Relaxed structures from a DFT study of Ni2Al3 (P-3m1)

They can include metastable forms and reference structures, such as a clean host or a free molecule. Learned potentials proposed many of the starting structures, and made any amorphous part.

A crystal (3 Al and 2 Ni atoms), relaxed in rev-vdW-DF2:
5
Lattice="4.0233 0 0 -2.0116 3.4843 0 0 0 4.8953" pbc="T T T"
Al 0 0 0
Ni 0 2.323 0.722
Al 2.012 1.161 1.724
Al 0 2.323 3.171
Ni 2.012 1.161 4.173
